Relaxed structures: amorphous As24Ge10Se66

A learned potential made each cell by melting and quenching, and DFT then relaxed it at 0 K.

A cell of the glass, with its volume free (As24Ge10Se66), relaxed in r2SCAN+rVV10:
100
Lattice="14.4006 0 0 0 14.4006 0 0 0 14.4006" pbc="T T T"
Ge 13.741 3.105 0.35
As 2.263 0.549 0.752
Se 1.467 8.367 0.873
Se 7.418 9.163 0.989
Se 9.179 7.578 1.085
Se 3.174 2.73 1.287
Se 3.774 8.307 1.28
Se 8.613 13.81 1.338
As 4.006 5.914 1.498
As 6.174 13.995 1.571
Se 12.87 7.65 2.15
Se 6.258 6.251 2.242
Se 5.454 11.778 2.213
Se 7.297 2.914 2.502
As 12.699 11.411 2.467
Se 11.983 13.709 2.526
Se 13.902 3.604 2.666
As 9.309 4.267 2.732
Ge 8.751 1.092 3.02
Se 1.508 0.242 3.051
Ge 1.608 2.612 3.091
As 0.437 8.685 3.085
Se 10.687 2.352 3.426
Se 10.694 10.485 3.577
As 11.365 8.209 3.978
Se 1.539 6.815 4.148
Se 3.26 10.112 4.304
As 4.262 12.302 4.259
Se 5.563 7.074 4.374
Se 14.105 11.828 4.394
Se 5.083 1.29 4.837
Se 8.93 5.411 4.854
As 12.353 13.408 4.942
Se 8.127 14.198 4.905
Se 2.088 3.704 5.132
As 6.568 5.047 5.195
Se 13.573 1.024 5.364
As 14.076 6.372 5.66
Se 13.036 8.563 5.721
Se 5.929 11.753 6.011
As 7.091 1.592 6.146
Ge 3.4 2.105 6.293
Se 2.277 10.566 6.416
Se 8.948 8.816 6.787
As 9.453 11.183 6.888
Se 2.336 0.195 7.207
Se 4.622 7.174 7.372
Se 6.576 5.811 7.507
Se 1.234 6.722 7.454
Ge 4.361 10.906 7.555
As 13.018 1.325 7.692
Se 10.745 0.464 7.768
Se 11.705 11.117 7.753
Se 6.687 0.181 8.064
Se 4.104 3.198 8.247
Se 5.041 8.997 8.81
Se 13.843 13.727 8.778
Se 8.339 11.841 8.923
Se 8.765 3.335 9.027
As 8.204 8.22 8.989
As 3.492 1 9.21
As 11.531 13.066 9.19
Se 1.475 9.823 9.416
Se 4.372 12.284 9.535
Ge 0.138 6.636 9.566
Se 12.748 8.188 9.674
Ge 7.558 1.48 9.876
Se 9.84 6.602 9.85
Se 13.828 4.402 10.107
As 9.231 10.076 10.302
Se 1.495 1.46 10.484
As 13.737 10.242 10.524
Ge 8.193 5.034 10.584
Se 5.935 5.9 10.591
Ge 2.617 11.34 10.852
Se 1.965 6.833 11.072
Se 8.763 0.111 11.402
Se 5.911 2.163 11.419
Ge 1.113 4.724 11.753
Se 7.374 9.963 11.841
Se 0.899 12.726 11.781
Se 2.677 2.95 11.874
Se 11.188 11.75 12.277
As 11.138 4.363 12.38
Se 5.802 6.907 12.69
Se 14.072 9.346 12.731
Se 8.743 4.51 12.867
Se 3.327 10.377 12.867
As 7.311 1.088 13.105
As 9.588 7.417 13.13
Se 11.761 6.483 13.425
As 1.037 11.143 13.621
Se 5.713 13.724 13.63
Se 4.564 5.102 13.704
Se 10.62 9.799 13.708
Se 12.504 12.936 13.731
As 8.427 10.816 13.883
Se 0.158 1.02 14.012
Se 0.318 5.115 13.96
Se 11.413 2.853 14.252

A cell of the glass, with its volume free (As24Ge10Se66), relaxed in r2SCAN+rVV10:
100
Lattice="14.3823 0 0 0 14.3823 0 0 0 14.3823" pbc="T T T"
As 11.611 1.141 0.151
Se 9.005 7.307 0.232
Se 14.108 7.604 0.232
Se 4.59 10.42 0.212
Se 12.145 10.755 0.157
As 1.879 3.037 0.443
Se 8.438 10.725 0.405
Ge 6.423 11.885 0.727
Se 10.016 13.814 0.653
Se 5.685 8.419 0.825
Se 14.003 3.197 1.165
As 5.748 0.398 1.821
As 5.525 4.809 1.755
Se 10.804 2.727 1.876
Se 3.332 14.356 1.913
Se 7.817 4.103 1.998
Se 13.827 13.766 2.09
Ge 12.488 11.808 2.229
Se 13.863 4.912 2.858
Se 6.627 12.768 2.904
As 1.869 5.26 3.012
Se 2.018 7.701 2.974
Se 4.64 3.197 3.354
Se 13.594 10.035 3.41
Se 10.602 12.019 3.701
As 10.643 1.262 3.778
As 7.104 9.483 3.797
Se 6.663 7.109 4.143
Ge 2.883 14.307 4.239
Se 10.055 8.216 4.32
As 8.165 3.842 4.381
Se 8.355 1.437 4.482
As 14.118 13.876 4.488
Se 1.105 1.486 4.553
Ge 11.535 10.033 4.591
Se 4.949 10.056 4.765
Se 1.637 12.385 4.85
Se 11.771 2.941 5.166
Se 5.858 4.028 5.162
Ge 1.313 7.385 5.204
Se 4.943 0.236 5.341
Se 13.349 6.932 5.269
Se 2.255 5.201 5.406
As 4.787 7.778 5.559
Se 8.628 9.617 5.7
Se 1.997 9.063 6.713
Se 11.973 10.001 6.954
As 12.256 12.333 7.222
Se 11.093 2.198 7.278
Se 10.699 6.029 7.335
Se 7.137 11.578 7.349
Se 2.966 2.592 7.541
Ge 13.065 6.073 7.503
Ge 4.335 0.656 7.596
Se 7.857 4.523 7.67
Se 5.879 7.967 7.768
As 0.979 13.987 7.987
Se 13.798 3.942 8.303
As 5.334 10.249 8.256
Se 6.491 0.991 8.533
As 1.8 7.336 8.478
As 10.071 4.053 8.562
Se 10.264 12.921 8.556
Se 3.212 13.179 8.558
Se 14.089 12.117 8.833
As 8.966 10.906 8.858
As 6.208 3.357 9.04
Se 13.86 7.693 9.053
Ge 2.126 2.631 9.773
Se 0.592 0.832 10.045
Se 0.884 4.628 10.088
Se 2.729 8.539 10.331
Se 6.274 9.868 10.526
As 11.922 0.354 10.587
Se 8.783 6.517 10.79
Se 7.777 11.625 10.83
Se 7.524 2.999 11.005
Se 4.013 2.42 11.199
Se 9.637 0.396 11.376
Se 12.25 2.633 11.39
Se 5.337 6.078 11.489
Se 2.271 11.509 11.605
As 0.91 9.55 11.666
Se 11.712 8.574 11.771
As 7.43 5.091 12.197
As 13.42 6.898 12.447
Se 12.837 13.437 12.47
Ge 4.122 4.372 12.614
Ge 10.213 6.966 12.612
As 10.284 2.311 12.73
Se 2.844 0.147 12.992
Se 0.939 1.555 13.169
As 10.816 12.353 13.238
Se 11.786 5.361 13.397
Se 2.111 5.152 13.514
As 7.443 8.833 13.631
Se 2.141 12.445 13.804
Se 1.584 8.908 13.881
Se 6.095 13.91 13.935
Se 5.474 3.265 14.237

A cell of the glass, with its volume free (As24Ge10Se66), relaxed in r2SCAN+rVV10:
100
Lattice="14.5103 0 0 0 14.5103 0 0 0 14.5103" pbc="T T T"
Se 1.38 9.734 0.305
Se 6.231 10.668 0.414
Ge 5.994 1.794 0.761
As 0.481 11.938 0.808
Se 8.995 13.501 0.798
Se 10.222 5.36 0.895
As 0.112 4.661 1.02
As 7.757 8.966 0.951
Se 4.313 3.547 1.089
Se 3.555 7.421 1.057
Se 2.603 0.328 1.159
Se 13.141 7.523 1.492
Se 14.407 2.339 1.563
As 6.245 5.471 1.557
Se 12.752 11.291 1.611
Ge 8.948 3.675 1.984
As 2.997 9.575 2.064
Ge 11.301 6.517 2.641
Ge 8.573 0.209 2.782
As 3.338 13.255 2.773
Se 6.275 0.842 2.91
Se 4.96 6.898 2.902
Se 13.371 9.427 2.855
Se 1.475 5.073 3.002
Se 10.185 1.974 3.066
Se 1.227 12.081 3.085
Se 7.333 4.526 3.481
Se 9.934 8.094 3.733
As 0.665 2.944 3.8
Se 3.006 2.251 3.94
Se 2.082 8.461 4.049
Se 12.086 4.951 4.246
Se 8.867 13.35 4.682
Se 3.052 0.085 4.808
Se 5.303 10.679 5.092
Se 13.224 14.451 5.239
Se 12.03 10.913 5.319
As 13.006 6.83 5.465
Ge 3.134 9.816 5.67
Se 7.068 7.302 5.779
Se 4.622 4.643 5.983
As 10.652 7.491 5.985
As 9.597 0.533 6.262
Se 1.85 11.645 6.45
Se 13.044 1.767 6.714
Ge 12.309 12.8 6.721
Ge 5.902 9.106 6.805
As 3.779 2.621 7.031
Se 10.799 9.671 6.955
Se 7.435 1.016 7.2
Se 1.672 3.78 7.349
Se 8.513 4.494 7.298
Ge 6.401 5.554 7.26
Se 3.758 8.359 7.437
Se 13.018 5.531 7.494
As 0.183 10.359 7.622
As 6.822 12.376 7.919
Se 10.317 13.381 7.873
Se 0.356 1.996 8.165
Se 4.496 12.914 8.395
Se 7.119 10.035 8.576
Se 13.751 12.362 8.558
Se 10.505 2.487 8.901
As 8.089 2.711 8.862
As 13.246 7.359 9.043
Se 1.129 7.364 9.22
Se 4.747 2.697 9.264
Se 5.968 6.316 9.471
Se 1.256 9.666 9.71
As 4.068 4.868 10.029
As 10.41 6.152 10.117
Se 7.582 13.039 10.103
As 5.198 13.469 10.625
Se 13.145 0.647 10.747
Se 12.69 5.811 10.814
Se 9.878 8.367 10.971
Ge 11.046 1.683 11.06
As 12.707 10.276 11.061
Se 10.941 11.912 11.509
Se 4.561 11.36 11.725
Se 9.431 4.72 11.875
Se 0.008 11.772 11.881
Se 9.444 0.316 12.149
Se 2.304 14.242 12.074
Ge 12.72 13.289 12.177
Se 4.952 4.642 12.269
Se 5.774 8.371 12.304
As 6.684 10.59 12.48
Se 11.308 3.531 12.589
Se 12.845 9.04 13.111
As 10.674 8.014 13.241
Se 5.573 0.597 13.328
As 3.275 3.265 13.382
Se 1.555 4.951 13.583
Se 7.295 7.264 13.682
As 3.614 13.563 13.827
As 10.373 0.752 14.361
Se 9.717 9.915 14.379
Se 12.582 14.191 14.365
Se 7.932 2.927 14.477

A cell of the glass, with its volume free (As24Ge10Se66), relaxed in r2SCAN+rVV10:
100
Lattice="14.437 0 0 0 14.437 0 0 0 14.437" pbc="T T T"
Se 11.072 9.585 0.076
Se 7.951 7.244 0.37
Se 2.103 10.021 0.512
As 5.407 0.241 0.654
As 4.101 8.674 0.772
Se 5.455 12.219 0.82
Se 3.156 6.476 1.035
Se 11.621 1.862 1.221
Se 5.907 3.991 1.238
As 7.953 2.69 1.455
As 13.707 11.162 1.539
As 7.758 12.014 1.494
Se 11.994 12.87 1.845
Se 12.455 9.12 1.938
Se 14.07 4.614 2.316
Se 0.576 0.901 2.687
Se 4.488 0.772 2.815
Ge 13.24 2.462 2.818
Se 9.301 4.008 2.96
Se 9.319 8.752 3.035
Se 7.99 13.845 3.1
Ge 2.639 6.87 3.32
As 6.887 8.606 3.283
Ge 13.55 13.637 3.472
Se 0.264 11.593 3.734
Se 0.454 7.681 3.76
As 5.772 13.67 4.123
Se 3.958 8.65 4.209
Se 11.671 6.258 4.278
As 13.968 5.584 4.549
Se 6.912 6.495 4.462
Se 3.299 5.11 4.726
As 8.824 2.631 4.858
Se 12.271 2.336 5.011
Se 6.402 2.907 4.975
Ge 9.165 9.836 5.137
Se 6.864 10.322 5.089
Se 10.624 11.747 5.308
Se 12.698 0.053 5.545
As 4.835 6.833 5.631
As 11.832 8.123 5.827
Se 2.933 11.349 5.917
Se 6.11 0.815 5.972
Se 9.025 13.214 6.12
Se 9.546 4.32 6.369
Se 1.726 13.278 6.529
Se 9.67 8.296 6.874
Se 13.705 10.308 7.094
Se 2.011 7.946 7.277
Se 12.94 6.865 7.536
Se 1.061 1.762 7.73
As 14.018 3.672 7.662
Se 3.21 2.657 7.804
Ge 3.983 11.095 8.055
As 9.472 2.847 8.249
Ge 0.45 12.054 8.166
Se 5.713 12.761 8.174
As 0.018 8.494 8.505
Se 5.176 9.112 8.556
Se 9.273 13.21 8.553
Se 12.56 2.321 8.93
Se 7.123 3.294 8.882
Se 4.531 5.778 8.965
As 7.493 11.463 9.18
As 3.259 7.799 9.304
Se 13.171 13.354 9.261
Se 0.63 5.096 9.439
As 11.344 11.77 9.417
Se 10.851 4.388 9.494
Se 9.124 6.238 9.493
Ge 2.819 4.206 9.577
Se 2.192 11.306 9.659
Se 5.161 0.655 10.796
Se 11.556 8.555 10.814
Se 1.269 0.249 11.203
As 7.763 3.535 11.159
Se 7.882 8.685 11.265
Se 7.105 12.274 11.385
As 14.349 2.342 11.51
As 9.69 7.124 11.583
Se 10.924 12.695 11.594
Se 6.235 5.308 11.848
Se 2.957 3.689 11.917
Ge 3.225 1.308 11.994
Se 12.241 1.363 12.133
Se 6.811 1.531 12.208
Se 1.243 7.493 12.151
Se 14.135 10.83 12.346
As 1.867 9.821 12.567
As 9.059 11.486 12.615
Se 4.815 8.235 12.944
Ge 12.68 8.984 12.851
As 7.028 9.034 13.511
Se 13.996 7.205 13.733
Se 0.395 2.75 13.889
Se 9.072 3.742 14.02
Ge 7.129 5.131 13.999
As 13.35 0.874 14.237
Se 8.919 13.305 14.221
Se 3.19 0.69 14.312

A cell of the glass, with its volume free (As24Ge10Se66), relaxed in r2SCAN+rVV10:
100
Lattice="14.388 0 0 0 14.388 0 0 0 14.388" pbc="T T T"
Se 14.01 8.13 0.148
Ge 12.236 6.568 0.168
Se 5.725 9.737 0.444
As 9.089 0.416 0.63
Se 7.174 1.828 0.923
As 3.797 7.218 1.032
As 12.162 1.439 1.102
Se 2.333 5.231 1.059
Se 1.687 13.473 1.072
Se 12.467 13.378 1.2
As 9.051 10.944 1.396
Se 14.327 2.461 1.513
Se 3.771 0.109 1.641
Se 5.23 12.694 1.919
Se 11.196 10.334 2.092
Se 2.364 8.867 2.17
Se 12.29 5.547 2.318
As 0.417 7.373 2.333
Se 8.873 13.22 2.516
Se 5.377 6.764 2.796
As 7.238 2.129 3.335
Se 5.022 3.162 3.318
As 11.325 13.369 3.28
Se 11.258 1.417 3.363
Se 8.627 4.097 3.434
Se 9.757 8.449 3.518
Ge 11.781 7.255 3.91
Se 13.649 8.763 3.973
Ge 4.553 12.462 4.196
Se 1.718 1.314 4.36
Se 2.275 5.328 4.415
Se 2.237 11.995 4.391
As 3.748 7.324 4.521
Ge 3.944 1.821 4.972
Se 5.689 10.528 4.985
Se 8.157 7.295 5.17
As 7.388 5.013 5.314
Se 5.288 14.291 5.525
Se 11.712 5.637 5.614
Se 13.718 13.239 5.61
As 1.676 13.829 5.904
Se 9.484 13.38 6.279
Se 12.827 0.748 6.629
Ge 3.072 4.985 6.633
Se 4.802 6.593 6.653
Se 2.25 9.507 6.799
Se 9.146 10.106 6.804
Ge 4.432 10.526 7.027
Se 3.975 2.833 7.131
Se 8.822 1.035 7.186
As 10.089 6.463 7.199
Se 14.368 3.671 7.265
As 7.769 12.002 7.309
Se 8.626 4.565 7.37
Se 12.397 8.916 7.485
Se 1.201 5.561 8.015
Se 4.12 12.532 8.256
As 10.894 10.621 8.395
Se 5.823 9.513 8.647
As 11.75 14.343 8.666
Se 2.302 8.52 8.938
Se 11.444 5.554 9.144
Se 6.284 0.998 9.175
Se 1.387 1.146 9.311
Ge 11.985 7.78 9.544
As 8.574 0.427 9.583
As 14.242 3.004 9.563
Se 5.477 4.862 9.625
Se 8.544 12.418 9.595
Se 12.009 2.041 9.775
Se 13.168 12.741 9.813
As 0.417 9.747 9.861
As 4.286 10.838 10.04
Se 10.298 9.282 10.335
As 6.739 6.696 10.453
Ge 0.399 14.092 10.874
Se 13.878 7.844 10.995
Se 8.543 3.414 11.095
Se 5.38 1.262 11.337
Ge 6.197 3.504 11.44
As 8.904 5.733 11.439
Se 2.22 12.726 11.484
Se 5.796 11.741 11.697
Se 2.283 3.657 12.04
As 0.997 10.715 12.128
As 5.222 6.811 12.399
Se 2.952 9.394 12.616
Se 13.736 0.885 12.668
Se 12.267 4.628 13.154
Se 1.435 5.573 13.322
Se 6.841 8.393 13.278
Se 7.976 13.381 13.405
Se 5.698 4.658 13.483
As 4.291 11.216 13.522
Se 3.069 2.186 13.637
Se 9.603 11.717 13.558
As 8.706 5.813 13.974
Se 10.248 7.702 14.001
Se 10.275 3.953 14.226
Ge 1.045 1.085 14.312

A cell of the glass, with its volume free (As24Ge10Se66), relaxed in r2SCAN+rVV10:
100
Lattice="14.5503 0 0 0 14.5503 0 0 0 14.5503" pbc="T T T"
Se 6.75 5.044 0.109
As 6.481 1.437 0.311
Se 9.773 7.387 0.513
Ge 0.433 6.024 0.701
Se 6.14 8.832 0.685
Se 1.235 12.491 0.661
Se 0.135 1.499 0.767
Se 3.354 3.776 0.796
Se 6.95 13.709 0.943
As 2.812 8.405 1.106
Ge 7.54 6.999 1.222
Se 0.425 8.184 1.724
As 1.639 2.749 2.132
As 14.537 14.001 2.135
Se 3.368 10.495 2.197
As 11.457 9.683 2.313
Se 0.453 4.746 2.674
Se 3.855 7.099 2.867
Se 9.142 10.21 2.883
Se 8.258 2.972 3.13
Se 11.874 3.103 3.121
Se 4.621 1.45 3.287
Se 10.311 14.249 3.278
Se 2.03 13.965 3.387
Se 7.585 6.732 3.597
Se 11.507 7.649 3.643
Se 12.519 11.464 3.607
As 4.679 9.19 3.792
Ge 10.125 1.899 4.132
Ge 9.28 8.27 4.242
Se 14.489 10.532 4.447
As 8.469 13.144 4.367
Ge 6.592 2.003 4.49
As 3.611 3.293 4.487
As 13.585 2.794 4.762
Se 13.464 0.425 5.256
Se 3.048 9.992 5.364
Ge 1.292 0.276 5.476
Se 7.408 0.249 5.824
Se 5.586 3.636 5.883
Se 2.088 2.407 6.208
Se 9.683 12.223 6.254
Se 10.238 1.872 6.509
As 7.89 10.651 6.522
Se 8.932 8.438 6.602
Ge 12.191 3.263 6.759
Se 13.968 10.525 6.782
Se 2.232 6.712 6.865
Se 12.067 9.193 6.938
As 13.241 7.033 6.96
Se 1.972 13.258 7.106
Se 11.355 5.474 7.242
Se 5.482 8.132 7.487
As 3.2 8.873 7.475
Se 8.227 3.746 8.095
As 5.146 5.889 8.331
Se 5.402 11.877 8.349
Se 13.435 2.073 8.449
Se 4.586 0.973 8.527
As 2.264 0.354 8.902
Se 7.449 10.832 8.881
Ge 1.425 6.491 9.082
Se 7.862 14.518 9.215
Se 7.361 5.598 9.258
Se 13.822 7.395 9.283
As 11.285 13.655 9.376
Se 1.633 4.189 9.533
Se 13.585 12.993 9.654
As 5.605 13.817 9.869
As 7.84 2.215 10.016
As 13.862 3.839 10.037
Se 10.274 2.276 10.134
Se 10.539 11.518 10.257
Se 2.87 7.739 10.546
Se 2.599 13.119 10.475
Se 4.604 6.175 10.679
As 12.792 11.194 11.058
Se 10.966 0.435 11.389
Se 7.616 8.177 11.722
Se 11.366 8.259 11.742
Se 2.064 2.086 11.926
Se 14.28 2.428 11.971
Se 9.664 4.893 12.161
Se 0.352 8.04 12.503
Se 5.907 11.488 12.53
As 1.722 14.326 12.467
Ge 9.5 7.18 12.713
Se 5.251 0.915 12.816
Se 1.091 10.3 12.789
Se 12.536 12.369 13.195
As 7.67 13.003 13.269
Ge 7.31 9.809 13.404
Se 8.435 1.937 13.523
As 12.796 8.069 13.684
Se 2.333 5.376 13.94
Se 13.052 5.666 13.886
Se 3.633 14.071 13.905
Se 9.142 11.19 13.966
As 8.99 4.135 14.382
As 14.045 10.992 14.481
